Relaxed structures from a DFT study of Co substituting for Si at the Σ5 (310)[001] symmetric tilt grain boundary in fluorite CoSi2

They can include metastable forms and reference structures, such as a clean host or a free molecule. Learned potentials proposed many of the starting structures, and made any amorphous part.

A slab (Co59Si115, net moment 0.9 μB), relaxed in r2SCAN with the first 30 atoms held:
174
Lattice="10.6311 0 0 0 8.4046 0 0 0 37.41" pbc="T T F"
Co 8.067 4.074 16.045
Si 1.344 8.139 16.164
Si 9.346 8.125 16.172
Si 1.404 2.187 16.713
Si 9.239 2.201 16.705
Co 5.44 6.574 16.734
Si 6.723 2.365 16.77
Si 3.931 2.54 16.78
Co 0.066 6.302 16.896
Co 10.599 3.744 17.556
Si 6.369 4.648 17.812
Co 4.032 4.795 17.834
Si 8.862 5.316 17.937
Co 2.718 0.79 18.036
Si 1.79 5.16 17.973
Si 3.649 7.077 18.015
Si 7.239 7.159 17.986
Co 8.003 0.861 18.071
Si 0.05 6.97 18.975
Si 9.291 2.719 19.149
Si 6.713 2.516 19.182
Si 1.285 2.681 19.154
Si 3.923 2.696 19.159
Co 5.461 6.512 19.225
Co 7.825 4.416 19.842
Si 6.624 0.042 19.986
Si 4.031 0.055 19.976
Si 9.226 0.244 19.969
Si 1.411 0.268 19.961
Co 2.617 4.339 19.97
Si 10.623 1.452 6.503
Co 5.286 1.533 6.808
Si 9.371 5.751 6.824
Si 1.227 5.725 6.863
Si 3.935 5.682 6.882
Co 2.613 4.083 7.545
Co 7.977 4.1 7.561
Si 1.391 8.199 7.587
Si 9.221 8.18 7.566
Si 3.965 8.306 7.597
Si 6.633 8.349 7.654
Co 5.323 6.604 8.299
Si 1.301 2.383 8.418
Si 3.968 2.435 8.4
Si 6.642 2.422 8.401
Si 9.283 2.43 8.397
Co -0.001 6.637 8.54
Si 3.979 4.899 9.248
Si 6.645 4.932 9.205
Si 9.268 4.924 9.246
Co 2.662 0.712 9.265
Co 7.988 0.727 9.275
Si 1.341 4.91 9.271
Co 5.308 3.254 10.104
Co 10.616 3.251 10.077
Si 4.024 7.426 10.056
Si 6.633 7.428 10.064
Si 1.349 7.46 10.143
Si 9.289 7.468 10.154
Si 1.318 1.562 10.931
Si 3.994 1.557 10.922
Si 6.642 1.575 10.928
Si 9.314 1.562 10.945
Co 2.695 5.77 10.935
Co 7.941 5.765 10.936
Si 1.345 4.071 11.759
Si 3.99 4.078 11.795
Si 6.628 4.087 11.775
Si 9.277 4.071 11.752
Co 0.015 8.284 11.821
Co 5.321 8.27 11.762
Co 2.665 2.381 12.606
Co 7.961 2.402 12.62
Si 1.354 6.593 12.634
Si 9.294 6.6 12.62
Si 3.992 6.599 12.668
Si 6.652 6.604 12.656
Si 9.287 0.722 13.434
Co 10.615 4.896 13.412
Si 1.37 0.693 13.461
Si 4.014 0.725 13.472
Si 6.625 0.729 13.463
Co 5.31 4.906 13.507
Si 1.278 3.176 14.248
Si 9.322 3.198 14.279
Si 3.928 3.255 14.292
Si 6.683 3.259 14.304
Co 8.012 7.484 14.347
Co 2.678 7.458 14.372
Si 6.72 5.722 15.085
Si 9.321 5.747 15.105
Si 1.323 5.762 15.053
Co 10.624 1.397 15.156
Co 5.31 1.634 15.222
Si 3.959 5.67 15.24
Si 6.65 8.329 15.946
Co 2.46 4.047 15.96
Si 4.025 8.332 15.982
Co 5.303 1.788 20.725
Co 10.598 1.865 20.807
Si 1.346 6.005 20.828
Si 9.249 6.013 20.793
Si 3.961 5.98 20.881
Si 6.672 6.017 21.014
Si 9.232 3.546 21.616
Co 2.644 7.73 21.642
Si 1.323 3.527 21.667
Si 3.971 3.484 21.674
Si 6.602 3.496 21.657
Co 7.991 7.737 21.681
Si 1.303 1.001 22.497
Si 3.979 1 22.497
Si 6.611 0.989 22.509
Si 9.299 1.018 22.51
Co 10.588 5.206 22.458
Co 5.291 5.16 22.567
Co 2.64 2.668 23.35
Co 7.946 2.682 23.311
Si 1.306 6.878 23.331
Si 3.961 6.872 23.345
Si 6.625 6.888 23.377
Si 9.291 6.887 23.366
Co 5.282 0.158 24.197
Co 10.617 0.164 24.179
Si 3.965 4.329 24.22
Si 6.644 4.345 24.218
Si 1.293 4.369 24.168
Si 9.276 4.364 24.161
Si 1.299 1.846 25.02
Si 3.956 1.829 25.044
Si 6.637 1.829 25.021
Si 9.266 1.846 25.021
Co 2.631 6.038 25.033
Co 7.959 6.043 25.04
Si 1.321 7.738 25.833
Co 5.341 3.501 25.907
Co 10.592 3.542 25.867
Si 3.949 7.73 25.868
Si 6.616 7.711 25.883
Si 9.261 7.756 25.861
Co 7.931 1.013 26.74
Si 1.305 5.227 26.723
Si 3.944 5.173 26.682
Si 6.684 5.165 26.731
Si 9.287 5.228 26.704
Co 2.589 1.006 26.762
Si 1.234 2.725 27.516
Si 4.001 2.671 27.474
Si 9.27 2.683 27.532
Co 5.272 6.813 27.548
Co 0 6.966 27.507
Si 6.613 2.702 27.698
Si 3.984 0.085 28.363
Si 6.605 0.101 28.355
Co 2.669 4.308 28.378
Si 1.137 0.225 28.466
Si 9.217 0.229 28.505
Co 8.064 4.392 28.451
Si 9.309 6.194 29.09
Co 2.615 1.836 29.208
Si 6.458 5.879 29.226
Si 3.876 6.034 29.183
Co 5.19 1.716 29.252
Co 10.559 2.003 29.309
Si 1.195 5.946 29.274
Si 4.162 3.585 29.929
Co 2.576 7.747 30.013
Si 8.668 2.917 30.137
Si 1.435 3.526 30.139
Co 7.792 7.575 30.068
Co 6.462 3.562 30.178
Co 10.138 4.55 30.325
Si 6.921 1.218 30.598
Si 7.99 5.231 30.943
